Relaxed point defects in RuO4 (P-43n)

Each is one defect in a periodic cell, named by the atoms that it adds and removes. Nearby atoms may have rearranged, and its site needn't be the most stable one. Unless it was free, the lattice is the bulk crystal's, which may come from another functional.

W in place of one Ru atom (O64Ru15W, charge +4), loosely relaxed in r2SCAN+rVV10:
80
Lattice="8.3081 8.3081 0 8.3081 0 -8.3081 0 8.3081 -8.3081" pbc="T T T"
O 11.349 11.453 -15.708
O 13.467 13.327 -15.522
O 11.414 9.282 -13.666
O 9.219 11.295 -13.497
O 15.61 13.676 -13.485
O 9.263 7.288 -13.38
O 13.416 11.499 -13.356
O 11.501 13.478 -13.369
O 7.245 9.388 -13.29
O 13.364 15.562 -13.269
Ru 8.286 6.275 -12.454
Ru 8.287 10.393 -12.425
Ru 12.45 12.48 -12.388
O 9.35 13.48 -11.684
O 9.263 5.269 -11.525
O 9.305 9.466 -11.451
O 13.127 9.477 -11.466
O 7.386 11.439 -11.454
O 15.704 11.385 -11.511
O 7.313 7.204 -11.435
O 11.446 11.529 -11.416
O 13.428 13.432 -11.407
O 11.438 15.722 -11.376
O 11.41 7.363 -11.312
O 5.04 9.404 -11.231
Ru 12.425 8.36 -10.455
Ru 4.083 8.349 -10.336
O 13.72 7.401 -9.689
O 5.068 7.344 -9.426
O 15.721 9.288 -9.389
O 9.421 3.276 -9.34
O 7.225 5.118 -9.283
O 9.28 7.347 -9.29
O 3.049 9.224 -9.314
O 11.551 9.164 -9.28
O 5.416 11.599 -9.3
O 11.132 13.576 -9.343
O 9.413 15.671 -9.317
O 11.392 5.205 -9.23
O 7.351 9.314 -9.224
O 9.359 11.504 -9.189
O 13.558 11.491 -9.241
O 7.207 13.766 -9.026
Ru 6.246 4.175 -8.292
Ru 10.395 4.188 -8.32
Ru 8.329 8.313 -8.288
Ru 10.349 12.512 -8.287
Ru 6.247 12.537 -8.205
O 9.017 15.617 -8.07
O 14.901 7.677 -7.396
O 11.446 11.598 -7.405
O 7.201 3.205 -7.301
O 9.439 5.123 -7.288
O 5.299 5.185 -7.334
O 7.365 7.337 -7.311
O 14.018 8.757 -7.275
O 9.343 9.253 -7.315
O 7.221 11.555 -7.276
O 3.339 7.252 -7.19
O 5.147 9.329 -7.197
O 9.396 13.453 -7.224
O 11.609 7.178 -7.043
Ru 12.64 8.154 -6.165
Ru 4.195 8.336 -6.227
O 11.817 9.457 -5.54
O 9.302 11.394 -5.211
O 5.114 3.224 -5.133
O 3.198 5.198 -5.087
O 7.282 5.413 -5.125
O 9.287 7.232 -5.129
O 5.179 7.479 -5.148
O 7.361 9.431 -5.114
Ru 8.353 6.246 -4.166
Ru 8.363 10.431 -4.196
Ru 4.173 4.21 -4.136
O 3.2 3.243 -3.162
O 5.178 5.168 -3.172
O 9.368 9.457 -3.249
O 7.488 7.203 -2.929
W 7.363 7.615 -0.962

W in place of one Ru atom (O64Ru15W, charge +1, atomic moments summing to 0.8 μB), loosely relaxed in r2SCAN+rVV10:
80
Lattice="8.3081 8.3081 0 8.3081 0 -8.3081 0 8.3081 -8.3081" pbc="T T T"
O 9.248 9.342 -15.683
O 11.417 11.296 -15.581
O 15.64 15.663 -15.647
O 13.613 13.537 -15.546
O 11.448 9.254 -13.499
O 15.594 13.604 -13.468
O 13.398 15.678 -13.522
O 9.226 7.242 -13.443
O 7.32 9.451 -13.401
O 13.408 11.54 -13.388
O 9.277 11.373 -13.319
O 11.47 13.486 -13.341
Ru 8.257 6.256 -12.481
Ru 8.279 10.394 -12.387
Ru 12.451 12.503 -12.388
O 9.245 5.276 -11.539
O 7.283 7.2 -11.48
O 15.56 11.323 -11.529
O 11.45 7.359 -11.357
O 5.202 9.248 -11.367
O 9.238 9.407 -11.419
O 7.28 11.349 -11.415
O 11.488 11.519 -11.421
O 13.426 13.475 -11.416
O 9.261 13.612 -11.443
O 13.417 9.277 -11.327
O 11.425 15.793 -11.258
Ru 12.43 8.308 -10.368
Ru 4.152 8.435 -10.352
O 9.413 3.093 -9.703
O 11.326 5.122 -9.515
O 13.395 7.308 -9.415
O 11.469 9.287 -9.393
O 3.243 9.609 -9.447
O 7.266 5.156 -9.266
O 9.269 7.363 -9.278
O 5.028 7.452 -9.322
O 15.587 9.278 -9.295
O 9.412 11.535 -9.285
O 13.656 11.492 -9.264
O 7.091 13.452 -9.31
O 11.349 13.49 -9.262
O 9.266 15.688 -9.299
O 7.279 9.275 -9.248
O 5.019 11.59 -9.174
Ru 6.312 4.167 -8.296
Ru 8.295 8.316 -8.297
Ru 16.587 8.34 -8.324
Ru 6.155 12.533 -8.27
Ru 10.382 12.5 -8.303
O 7.14 11.518 -7.376
O 7.292 3.207 -7.318
O 10.396 3.885 -7.337
O 5.324 5.13 -7.323
O 7.354 7.323 -7.311
O 9.262 9.306 -7.337
O 11.354 11.523 -7.335
O 9.405 13.461 -7.322
O 11.458 7.344 -7.155
O 3.131 7.375 -7.191
O 13.416 9.284 -7.182
O 5.072 9.321 -7.135
Ru 4.111 8.309 -6.187
Ru 12.431 8.332 -6.204
O 5.09 7.301 -5.26
O 11.469 9.334 -5.244
O 7.271 9.452 -5.218
O 5.12 3.184 -5.114
O 3.127 5.053 -5.097
O 7.364 5.23 -5.136
O 9.291 7.187 -5.136
O 9.245 11.368 -5.122
Ru 8.303 6.234 -4.161
Ru 8.24 10.378 -4.198
Ru 4.177 4.168 -4.144
O 5.154 5.212 -3.282
O 7.291 7.208 -3.233
O 9.19 9.362 -3.244
O 3.297 3.181 -3.006
W 2.716 3.455 -0.943

W in place of one Ru atom (O64Ru15W, charge +3, atomic moments summing to 0.8 μB), loosely relaxed in r2SCAN+rVV10:
80
Lattice="8.3081 8.3081 0 8.3081 0 -8.3081 0 8.3081 -8.3081" pbc="T T T"
O 11.363 11.492 -15.668
O 13.481 13.331 -15.494
O 11.413 9.282 -13.679
O 9.236 11.313 -13.482
O 15.61 13.654 -13.499
O 9.259 7.271 -13.427
O 13.423 11.514 -13.365
O 11.5 13.493 -13.363
O 7.249 9.422 -13.309
O 13.373 15.576 -13.279
Ru 8.292 6.268 -12.483
Ru 8.293 10.405 -12.424
Ru 12.452 12.487 -12.392
O 9.343 13.505 -11.651
O 9.273 5.277 -11.542
O 7.32 7.205 -11.477
O 9.298 9.46 -11.458
O 13.088 9.471 -11.474
O 15.692 11.393 -11.517
O 7.395 11.448 -11.447
O 11.449 11.52 -11.439
O 13.426 13.432 -11.403
O 11.451 15.749 -11.358
O 11.368 7.357 -11.328
O 5.105 9.384 -11.271
Ru 12.377 8.358 -10.465
Ru 4.137 8.366 -10.342
O 13.666 7.408 -9.687
O 5.113 7.346 -9.432
O 15.654 9.325 -9.446
O 9.334 15.672 -9.358
O 9.444 3.283 -9.312
O 7.215 5.093 -9.305
O 9.267 7.343 -9.293
O 11.496 9.164 -9.298
O 3.165 9.287 -9.322
O 13.585 11.44 -9.264
O 5.436 11.632 -9.296
O 11.253 13.485 -9.287
O 11.401 5.228 -9.204
O 7.343 9.316 -9.209
O 9.401 11.473 -9.213
O 7.204 13.813 -8.99
Ru 6.252 4.136 -8.314
Ru 10.405 4.207 -8.292
Ru 8.316 8.302 -8.284
Ru 10.408 12.441 -8.269
Ru 6.264 12.559 -8.186
O 0.675 7.482 -8.098
O 14.85 7.708 -7.404
O 11.466 11.477 -7.383
O 7.219 3.176 -7.323
O 5.298 5.134 -7.349
O 9.441 5.141 -7.271
O 7.354 7.319 -7.313
O 13.964 8.795 -7.271
O 9.332 9.229 -7.3
O 7.244 11.565 -7.277
O 3.348 7.253 -7.197
O 5.169 9.322 -7.181
O 9.454 13.36 -7.226
O 11.579 7.185 -7.023
Ru 12.613 8.167 -6.153
Ru 4.199 8.33 -6.228
O 11.786 9.457 -5.504
O 9.304 11.37 -5.195
O 5.126 3.215 -5.125
O 3.209 5.184 -5.102
O 7.294 5.397 -5.123
O 9.267 7.251 -5.102
O 5.166 7.469 -5.137
O 7.352 9.423 -5.106
Ru 8.35 10.423 -4.184
Ru 4.176 4.203 -4.14
Ru 8.337 6.252 -4.148
O 3.198 3.242 -3.166
O 5.173 5.17 -3.173
O 9.343 9.452 -3.22
O 7.43 7.193 -2.935
W 7.314 7.657 -0.965

W in place of one Ru atom (O128Ru31W, charge -1, atomic moments summing to 0.8 μB), loosely relaxed in r2SCAN+rVV10:
160
Lattice="8.3081 -8.3081 -8.3081 8.3081 8.3081 -8.3081 8.3081 -8.3081 8.3081" pbc="T T T"
O 15.649 -3.066 -13.433
O 17.599 -1.132 -13.437
Ru 16.609 -2.08 -12.465
O 13.437 -3.183 -11.488
O 17.576 -3.04 -11.469
O 15.626 -1.099 -11.506
O 11.493 3.179 -11.489
O 11.484 -0.967 -11.35
O 13.443 0.975 -11.351
Ru 12.465 0.003 -10.385
O 13.433 -0.976 -9.414
O 11.495 0.983 -9.418
O 9.44 -5.127 -9.296
O 13.572 -5.134 -9.277
O 17.731 -5.129 -9.286
O 11.346 -3.154 -9.272
O 15.508 -3.188 -9.288
O 19.663 -3.175 -9.272
O 9.285 -0.972 -9.281
O 9.403 3.198 -9.294
O 11.376 5.121 -9.267
Ru 10.387 -4.153 -8.307
Ru 14.54 -4.155 -8.307
Ru 18.695 -4.157 -8.305
Ru 8.311 -0.001 -8.308
Ru 10.386 4.151 -8.31
O 23.831 -9.331 -7.268
O 9.361 -7.306 -7.282
O 17.588 -7.336 -7.336
O 11.377 -5.121 -7.347
O 15.507 -5.125 -7.327
O 19.659 -5.134 -7.331
O 9.406 -3.2 -7.321
O 13.575 -3.171 -7.339
O 17.725 -3.187 -7.328
O 7.338 -0.973 -7.336
O 15.645 -0.973 -7.338
O 9.284 0.97 -7.334
O 11.345 3.152 -7.345
O 9.441 5.119 -7.313
O 11.493 -9.292 -7.172
O 19.819 -9.3 -7.209
O 13.425 -7.324 -7.209
O 21.738 -7.314 -7.166
O 11.495 -0.981 -7.197
O 13.435 0.978 -7.195
Ru 12.469 -8.305 -6.226
Ru 20.771 -8.314 -6.226
Ru 12.461 0.002 -6.228
O 13.466 -9.271 -5.266
O 19.767 -7.353 -5.266
O 13.439 -0.971 -5.262
O 11.479 0.968 -5.261
O 21.736 -9.269 -5.232
O 11.505 -7.341 -5.239
O 15.649 -11.351 -5.134
O 17.595 -9.415 -5.121
O 7.317 -7.176 -5.126
O 15.638 -7.2 -5.122
O 17.583 -5.261 -5.132
O 9.273 -5.245 -5.123
O 5.13 -5.127 -5.122
O 13.44 -5.127 -5.126
O 11.492 -3.182 -5.128
O 7.337 -3.044 -5.13
O 15.66 -3.035 -5.143
O 9.289 -1.11 -5.121
O 17.609 -1.095 -5.1
O 7.333 1.109 -5.124
O 9.282 3.044 -5.133
O 5.129 3.179 -5.126
Ru 16.617 -10.386 -4.151
Ru 8.311 -6.23 -4.154
Ru 16.616 -6.231 -4.152
Ru 4.157 -4.154 -4.152
Ru 12.464 -4.156 -4.155
Ru 8.309 -2.078 -4.152
Ru 8.312 2.077 -4.154
Ru 4.157 4.153 -4.154
Ru 16.626 -2.077 -4.145
O 13.433 -11.487 -3.183
O 17.59 -11.353 -3.176
O 15.637 -9.421 -3.18
O 9.295 -7.213 -3.201
O 17.598 -7.198 -3.184
O 7.35 -5.272 -3.152
O 15.644 -5.267 -3.173
O 11.491 -5.128 -3.181
O 5.129 -3.181 -3.18
O 13.434 -3.182 -3.184
O 17.588 -3.065 -3.179
O 9.277 -3.046 -3.172
O 7.331 -1.11 -3.18
O 15.635 -1.131 -3.172
O 9.292 1.108 -3.185
O 7.343 3.042 -3.172
O 3.185 3.181 -3.181
O 11.489 3.181 -3.184
O 3.193 -0.971 -3.064
O 13.427 0.965 -3.071
O 11.486 -9.281 -3.042
O 13.445 -7.343 -3.042
O 11.464 -0.961 -3.034
O 5.154 0.963 -3.036
Ru 12.462 -8.309 -2.074
Ru 4.157 -0.005 -2.079
Ru 12.466 0.004 -2.078
O 13.429 -9.287 -1.103
O 11.491 -7.327 -1.11
O 5.111 -0.987 -1.094
O 13.436 -0.992 -1.137
O 3.179 0.98 -1.131
O 11.513 0.988 -1.093
O 13.549 -13.43 -0.957
O 15.52 -11.508 -0.985
O 9.282 -9.279 -0.974
O 7.337 -7.333 -0.973
O 15.647 -7.336 -0.972
O 5.265 -5.133 -0.964
O 9.417 -5.123 -0.979
O 13.581 -5.146 -0.964
O 7.198 -3.181 -0.98
O 11.35 -3.174 -0.973
O 15.49 -3.178 -0.988
O 1.044 -1.011 -0.998
O 9.282 -0.971 -0.975
O 7.338 0.974 -0.975
O 15.53 1.013 -1.027
Ru 14.54 -12.465 0
Ru 8.309 -8.307 -0.002
Ru 6.233 -4.151 0.002
Ru 10.386 -4.152 -0.001
Ru 14.54 -4.149 0.004
Ru 8.309 0.001 -0.002
W 16.523 -0.007 0.008
O 15.492 -13.437 0.99
O 13.585 -11.468 0.97
O 9.281 -7.335 0.971
O 7.202 -5.12 0.98
O 11.352 -5.133 0.967
O 15.519 -5.106 0.989
O 5.268 -3.172 0.975
O 9.418 -3.182 0.979
O 13.55 -3.183 0.961
O 7.337 -0.972 0.97
O 11.491 -9.288 1.116
O 13.432 -7.329 1.109
Ru 12.463 -8.307 2.08
O 13.445 -9.272 3.048
O 11.485 -7.334 3.045
O 11.493 -11.492 3.18
O 7.316 -7.214 3.208
O 9.266 -5.273 3.166
O 5.127 -5.124 3.178
O 3.183 -3.182 3.18
O 11.491 -3.183 3.182
Ru 8.3 -6.232 4.165
Ru 4.155 -4.154 4.153
O 9.291 -7.179 5.137
O 7.34 -5.244 5.131

Se in place of one Ru atom (O64Ru15Se, charge -2), loosely relaxed in r2SCAN+rVV10:
80
Lattice="8.3081 8.3081 0 8.3081 0 -8.3081 0 8.3081 -8.3081" pbc="T T T"
Se 8.311 8.313 -16.608
O 9.286 9.263 -15.645
O 11.35 11.449 -15.64
O 13.575 13.477 -15.639
O 15.641 15.668 -15.649
O 11.451 9.29 -13.569
O 13.473 15.637 -13.569
O 9.274 7.19 -13.472
O 7.339 9.426 -13.47
O 9.287 11.354 -13.474
O 15.635 13.57 -13.474
O 13.432 11.488 -13.441
O 11.489 13.437 -13.443
Ru 8.293 6.239 -12.497
Ru 8.322 10.377 -12.497
Ru 12.461 12.464 -12.47
O 9.268 5.27 -11.513
O 7.317 7.214 -11.523
O 9.299 9.401 -11.524
O 7.349 11.347 -11.512
O 11.487 11.493 -11.497
O 13.434 13.435 -11.497
O 13.476 9.294 -11.351
O 15.633 11.356 -11.45
O 9.291 13.572 -11.448
O 11.449 15.634 -11.352
O 11.519 7.35 -11.345
O 5.099 9.268 -11.346
Ru 4.117 8.294 -10.376
Ru 12.502 8.324 -10.375
O 5.093 7.32 -9.401
O 13.479 7.345 -9.424
O 3.141 9.275 -9.426
O 11.526 9.299 -9.4
O 9.426 3.154 -9.286
O 7.215 5.092 -9.296
O 11.347 5.109 -9.265
O 9.281 7.337 -9.285
O 7.334 9.282 -9.284
O 15.67 9.287 -9.267
O 5.274 11.51 -9.267
O 9.402 11.523 -9.296
O 13.567 11.451 -9.296
O 7.194 13.467 -9.279
O 11.357 13.471 -9.294
O 9.264 15.643 -9.266
Ru 6.236 4.116 -8.326
Ru 10.376 4.121 -8.297
Ru 8.308 8.309 -8.312
Ru 6.242 12.497 -8.295
Ru 10.38 12.499 -8.324
O 5.266 5.098 -7.35
O 7.185 3.135 -7.348
O 9.4 5.092 -7.318
O 7.336 7.336 -7.339
O 9.281 9.282 -7.339
O 7.216 11.524 -7.315
O 11.35 11.518 -7.346
O 9.431 13.48 -7.347
O 3.145 7.339 -7.185
O 11.523 7.319 -7.214
O 5.091 9.298 -7.216
O 13.47 9.278 -7.186
Ru 4.12 8.323 -6.237
Ru 12.495 8.295 -6.237
O 5.105 7.352 -5.266
O 11.511 9.268 -5.267
O 5.128 3.185 -5.128
O 3.182 5.128 -5.129
O 7.352 5.269 -5.102
O 9.298 7.218 -5.089
O 7.32 9.404 -5.092
O 9.266 11.353 -5.1
Ru 4.155 4.157 -4.156
Ru 8.323 6.24 -4.116
Ru 8.294 10.381 -4.118
O 3.183 3.184 -3.184
O 5.127 5.131 -3.183
O 7.341 7.19 -3.141
O 9.276 9.432 -3.142

Se in place of one Ru atom (O64Ru15Se), loosely relaxed in r2SCAN+rVV10:
80
Lattice="8.3081 8.3081 0 8.3081 0 -8.3081 0 8.3081 -8.3081" pbc="T T T"
O 15.635 15.65 -15.655
O 9.278 9.279 -15.647
O 13.546 13.469 -15.61
O 10.948 11.879 -15.54
O 11.455 9.286 -13.56
O 13.447 15.647 -13.564
O 9.256 7.219 -13.465
O 15.621 13.584 -13.483
O 7.332 9.42 -13.399
O 13.381 11.515 -13.442
O 9.282 11.354 -13.338
O 11.485 13.5 -13.319
Ru 8.287 6.236 -12.501
Ru 8.296 10.371 -12.396
Ru 12.465 12.482 -12.408
O 9.27 5.259 -11.547
O 7.316 7.184 -11.503
O 15.62 11.338 -11.529
O 9.265 13.578 -11.451
O 11.484 7.37 -11.376
O 13.444 9.303 -11.352
O 9.263 9.387 -11.429
O 7.31 11.325 -11.419
O 11.502 11.5 -11.435
O 13.486 13.413 -11.444
O 5.147 9.272 -11.34
O 11.482 15.659 -11.321
Ru 4.163 8.318 -10.363
Ru 12.464 8.324 -10.394
O 9.395 3.122 -9.554
O 11.382 5.166 -9.548
O 5.13 7.338 -9.392
O 13.434 7.332 -9.44
O 3.206 9.314 -9.396
O 11.496 9.295 -9.415
O 9.277 7.308 -9.252
O 7.327 9.258 -9.26
O 15.649 9.286 -9.292
O 9.415 11.5 -9.282
O 13.657 11.503 -9.279
O 7.132 13.415 -9.291
O 11.361 13.445 -9.268
O 9.28 15.642 -9.283
O 7.322 5.127 -9.211
O 5.165 11.482 -9.198
Se 10.392 4.139 -8.819
Ru 6.304 4.154 -8.279
Ru 8.31 8.297 -8.289
Ru 6.176 12.47 -8.277
Ru 10.39 12.464 -8.304
O 7.241 3.17 -7.288
O 5.32 5.137 -7.33
O 7.351 7.331 -7.296
O 9.29 9.281 -7.336
O 7.161 11.505 -7.309
O 11.361 11.479 -7.342
O 9.426 13.432 -7.319
O 9.831 4.701 -7.237
O 3.171 7.337 -7.188
O 11.5 7.322 -7.195
O 5.088 9.316 -7.189
O 13.441 9.277 -7.204
Ru 4.133 8.322 -6.219
Ru 12.469 8.304 -6.232
O 5.124 7.359 -5.259
O 11.49 9.279 -5.27
O 5.175 3.174 -5.198
O 3.209 5.107 -5.179
O 7.312 9.414 -5.178
O 9.266 11.345 -5.164
O 7.356 5.241 -5.132
O 9.295 7.182 -5.117
Ru 4.187 4.126 -4.22
Ru 8.289 10.374 -4.196
Ru 8.307 6.223 -4.147
O 3.223 3.119 -3.276
O 5.146 5.09 -3.227
O 7.313 7.196 -3.199
O 9.259 9.392 -3.232
Ru 8.307 8.312 -0.007

Se in place of one Ru atom (O64Ru15Se, charge +2), loosely relaxed in r2SCAN+rVV10:
80
Lattice="8.3081 8.3081 0 8.3081 0 -8.3081 0 8.3081 -8.3081" pbc="T T T"
O 13.589 13.414 -15.735
O 15.534 15.482 -15.685
O 11.313 11.447 -15.629
O 11.448 9.267 -13.624
O 7.423 9.376 -13.589
O 13.446 15.661 -13.623
O 9.273 11.403 -13.461
O 13.446 11.489 -13.5
O 15.677 13.641 -13.532
O 9.375 7.211 -13.392
O 11.503 13.448 -13.443
Ru 8.333 6.244 -12.489
Ru 8.315 10.358 -12.547
Ru 12.5 12.462 -12.502
O 9.296 9.413 -11.56
O 7.272 11.265 -11.583
O 9.435 13.382 -11.567
O 9.242 5.213 -11.511
O 7.355 7.213 -11.518
O 15.579 11.363 -11.537
O 11.541 11.49 -11.518
O 13.492 13.427 -11.542
O 5.14 9.205 -11.428
O 13.382 9.304 -11.436
O 11.482 7.314 -11.292
O 11.458 15.599 -11.298
Ru 4.169 8.293 -10.396
Ru 12.455 8.357 -10.397
O 3.241 9.331 -9.455
O 5.144 7.343 -9.402
O 13.504 7.452 -9.424
O 11.489 9.345 -9.441
O 7.204 13.258 -9.396
O 9.371 3.224 -9.261
O 7.172 5.195 -9.298
O 9.308 7.323 -9.274
O 7.342 9.24 -9.275
O 5.208 11.385 -9.28
O 9.439 11.484 -9.323
O 11.377 13.426 -9.315
O 11.36 5.121 -9.238
O 13.565 11.536 -9.248
O 15.409 9.46 -9.003
Ru 6.217 12.369 -8.358
Ru 6.231 4.223 -8.302
Ru 10.368 4.154 -8.276
Ru 8.336 8.293 -8.299
Se 16.29 8.291 -8.277
Ru 10.387 12.469 -8.338
O 1.134 8.793 -7.742
O 9.395 13.474 -7.42
O 7.233 3.258 -7.336
O 9.424 5.137 -7.279
O 5.28 5.19 -7.299
O 3.176 7.321 -7.266
O 7.396 7.319 -7.294
O 9.307 9.287 -7.345
O 7.169 11.417 -7.346
O 11.323 11.515 -7.316
O 11.457 7.34 -7.212
O 5.14 9.266 -7.195
O 13.314 9.379 -7.17
Ru 4.137 8.295 -6.262
Ru 12.411 8.321 -6.225
O 5.082 7.309 -5.275
O 11.413 9.217 -5.199
O 9.214 11.317 -5.181
O 5.106 3.197 -5.141
O 3.15 5.127 -5.136
O 7.391 9.247 -4.994
O 9.375 7.225 -4.936
O 7.201 5.574 -4.81
Ru 4.134 4.168 -4.165
Ru 8.303 10.378 -4.126
Ru 8.46 6.239 -3.945
O 3.174 3.2 -3.179
O 5.117 5.156 -3.207
O 9.332 9.547 -3.082
O 7.723 7.177 -2.517
O 8.715 7.334 -1.512

Se in place of one Ru atom (O64Ru15Se, charge -1, atomic moments summing to 0.8 μB), loosely relaxed in r2SCAN+rVV10:
80
Lattice="8.3081 8.3081 0 8.3081 0 -8.3081 0 8.3081 -8.3081" pbc="T T T"
O 15.749 15.641 -15.753
O 9.301 9.369 -15.653
O 13.588 13.451 -15.657
O 11.358 11.479 -15.65
O 11.462 9.289 -13.573
O 13.474 15.625 -13.582
O 7.329 9.412 -13.453
O 9.278 11.351 -13.457
O 15.655 13.573 -13.463
O 9.303 7.192 -13.437
O 13.433 11.49 -13.442
O 11.491 13.438 -13.444
Ru 8.316 6.23 -12.478
Ru 8.313 10.372 -12.486
Ru 12.461 12.464 -12.47
O 9.282 5.257 -11.496
O 7.336 7.2 -11.507
O 9.295 9.403 -11.516
O 7.341 11.337 -11.501
O 15.652 11.348 -11.468
O 11.486 11.495 -11.498
O 13.434 13.436 -11.497
O 9.277 13.578 -11.457
O 11.509 7.35 -11.355
O 5.11 9.246 -11.366
O 13.463 9.291 -11.357
O 11.446 15.626 -11.338
Ru 4.127 8.291 -10.383
Ru 12.494 8.317 -10.385
O 5.101 7.318 -9.411
O 13.463 7.328 -9.434
O 3.173 9.289 -9.426
O 11.522 9.289 -9.406
O 9.444 3.203 -9.316
O 7.211 5.112 -9.292
O 11.37 5.145 -9.261
O 9.285 7.335 -9.284
O 7.337 9.276 -9.283
O 15.652 9.38 -9.29
O 5.251 11.469 -9.269
O 9.417 11.485 -9.285
O 13.571 11.475 -9.282
O 7.194 13.396 -9.317
O 11.34 13.453 -9.274
O 9.166 15.616 -9.173
Se 8.316 0.189 -8.316
Ru 6.233 4.146 -8.315
Ru 10.39 4.154 -8.308
Ru 8.311 8.304 -8.311
Ru 6.234 12.454 -8.315
Ru 10.387 12.457 -8.306
O 5.258 5.134 -7.356
O 7.182 3.188 -7.315
O 9.412 5.119 -7.33
O 7.339 7.331 -7.34
O 9.283 9.276 -7.336
O 7.203 11.484 -7.332
O 11.372 11.476 -7.35
O 9.429 13.403 -7.304
O 3.164 7.323 -7.186
O 11.52 7.318 -7.21
O 5.098 9.288 -7.214
O 13.455 9.281 -7.193
Ru 4.128 8.316 -6.235
Ru 12.492 8.29 -6.237
O 5.115 7.353 -5.263
O 11.509 9.253 -5.262
O 5.131 3.173 -5.133
O 3.19 5.121 -5.134
O 7.35 5.251 -5.123
O 9.29 7.2 -5.109
O 7.332 9.404 -5.107
O 9.277 11.345 -5.12
Ru 4.161 4.148 -4.161
Ru 8.309 6.23 -4.14
Ru 8.311 10.374 -4.135
O 3.188 3.178 -3.188
O 5.135 5.119 -3.188
O 7.315 7.191 -3.187
O 9.3 9.415 -3.172

Se in place of one Ru atom (O64Ru15Se, charge +1, atomic moments summing to 2.6 μB), loosely relaxed in r2SCAN+rVV10:
80
Lattice="8.3081 8.3081 0 8.3081 0 -8.3081 0 8.3081 -8.3081" pbc="T T T"
O 9.276 9.361 -15.71
O 15.641 15.708 -15.661
O 13.515 13.486 -15.624
O 10.948 11.81 -15.173
O 13.459 15.662 -13.554
O 9.211 7.296 -13.494
O 11.42 9.294 -13.538
O 15.606 13.631 -13.544
O 7.317 9.478 -13.37
O 13.366 11.561 -13.413
O 11.498 13.562 -13.153
O 9.273 11.39 -13.145
Ru 8.291 6.25 -12.551
Ru 8.248 10.374 -12.289
Ru 12.499 12.502 -12.314
O 9.335 5.239 -11.692
O 15.616 11.337 -11.574
O 7.34 7.13 -11.478
O 11.46 7.355 -11.38
O 13.425 9.286 -11.351
O 13.558 13.405 -11.364
O 9.228 13.62 -11.375
O 5.175 9.218 -11.35
O 9.183 9.346 -11.341
O 7.23 11.306 -11.317
O 11.56 11.499 -11.342
O 11.494 15.63 -11.306
Ru 4.17 8.299 -10.361
Ru 12.444 8.309 -10.394
O 9.322 3.231 -9.733
O 11.268 5.215 -9.617
O 3.189 9.348 -9.452
O 13.411 7.307 -9.446
O 11.483 9.278 -9.409
O 7.33 5.112 -9.259
O 5.1 7.343 -9.342
O 9.278 7.314 -9.251
O 15.631 9.302 -9.337
O 5.167 11.544 -9.268
O 9.415 11.515 -9.287
O 7.142 13.475 -9.259
O 11.367 13.456 -9.263
O 9.275 15.676 -9.3
O 7.287 9.222 -9.207
O 13.701 11.464 -9.247
Ru 8.302 0.05 -8.344
Ru 6.353 4.146 -8.284
Ru 8.309 8.27 -8.262
Ru 6.17 12.509 -8.288
Ru 10.398 12.466 -8.307
O 11.375 11.474 -7.354
O 7.32 3.192 -7.288
O 5.364 5.126 -7.328
O 7.381 7.276 -7.266
O 9.285 9.267 -7.317
O 7.129 11.52 -7.328
O 9.441 13.432 -7.311
O 11.482 7.307 -7.152
O 3.125 7.381 -7.201
O 13.43 9.262 -7.218
O 5.033 9.369 -7.183
O 10.098 4.378 -7.027
Ru 12.468 8.304 -6.222
Ru 4.094 8.352 -6.223
O 3.245 5.115 -5.306
O 5.091 7.363 -5.29
O 11.512 9.305 -5.255
O 5.175 3.168 -5.211
O 7.249 9.42 -5.229
O 9.232 11.335 -5.233
O 7.341 5.205 -5.074
O 9.283 7.152 -5.105
Ru 4.185 4.163 -4.31
Ru 8.252 10.363 -4.264
Ru 8.283 6.227 -4.116
O 3.146 3.173 -3.276
O 5.101 5.151 -3.321
O 9.235 9.377 -3.313
O 7.271 7.225 -3.213
Se 2.569 3.651 -1.375

Se in place of one Ru atom (O64Ru15Se, charge +4), loosely relaxed in r2SCAN+rVV10:
80
Lattice="8.3081 8.3081 0 8.3081 0 -8.3081 0 8.3081 -8.3081" pbc="T T T"
O 9.238 9.312 -15.71
O 15.637 15.611 -15.675
O 13.431 13.342 -15.63
O 11.309 11.901 -15.382
O 11.456 9.357 -13.59
O 13.389 15.626 -13.561
O 9.299 7.202 -13.458
O 7.397 9.421 -13.468
O 11.477 13.37 -13.451
O 9.318 11.39 -13.405
O 13.454 11.459 -13.38
O 15.639 13.589 -13.447
Ru 8.335 6.225 -12.48
Ru 8.347 10.386 -12.458
Ru 12.47 12.437 -12.422
O 9.315 5.219 -11.541
O 7.4 7.193 -11.462
O 9.317 9.409 -11.488
O 7.348 11.333 -11.483
O 15.642 11.38 -11.465
O 13.421 13.46 -11.485
O 9.325 13.556 -11.544
O 5.104 9.271 -11.357
O 11.519 11.481 -11.425
O 11.458 7.251 -11.316
O 13.369 9.242 -11.34
O 11.456 15.638 -11.345
Ru 4.144 8.283 -10.378
Ru 12.419 8.252 -10.358
O 11.334 4.687 -9.629
O 5.128 7.295 -9.431
O 13.413 7.301 -9.384
O 11.428 9.218 -9.39
O 3.198 9.251 -9.368
O 7.19 5.188 -9.295
O 7.358 9.246 -9.338
O 15.595 9.224 -9.338
O 5.282 11.475 -9.327
O 9.394 11.51 -9.288
O 13.596 11.496 -9.304
O 11.355 13.445 -9.264
O 9.255 15.614 -9.32
O 9.273 7.246 -9.18
O 7.145 13.51 -9.185
O 9.479 2.843 -8.906
Se 10.392 4.131 -8.365
Ru 6.25 4.165 -8.33
Ru 8.28 8.322 -8.28
Ru 6.196 12.446 -8.287
Ru 10.377 12.464 -8.303
O 9.454 5.41 -7.819
O 7.297 3.205 -7.405
O 5.284 5.083 -7.303
O 7.27 7.399 -7.294
O 9.228 9.328 -7.335
O 7.173 11.485 -7.318
O 11.342 11.471 -7.341
O 9.413 13.433 -7.315
O 3.153 7.393 -7.209
O 11.458 7.371 -7.213
O 5.136 9.31 -7.181
O 13.43 9.292 -7.172
Ru 12.434 8.321 -6.216
Ru 4.124 8.359 -6.222
O 5.15 3.184 -5.151
O 3.233 5.149 -5.162
O 7.345 5.283 -5.161
O 9.328 7.188 -5.19
O 5.066 7.373 -5.227
O 11.465 9.294 -5.24
O 7.39 9.415 -5.089
O 9.318 11.375 -5.075
Ru 4.211 4.196 -4.19
Ru 8.352 6.236 -4.2
Ru 8.334 10.406 -4.104
O 5.206 5.178 -3.252
O 7.408 7.22 -3.207
O 3.245 3.249 -3.136
O 9.301 9.464 -3.096
Ru 8.277 8.275 -0.056
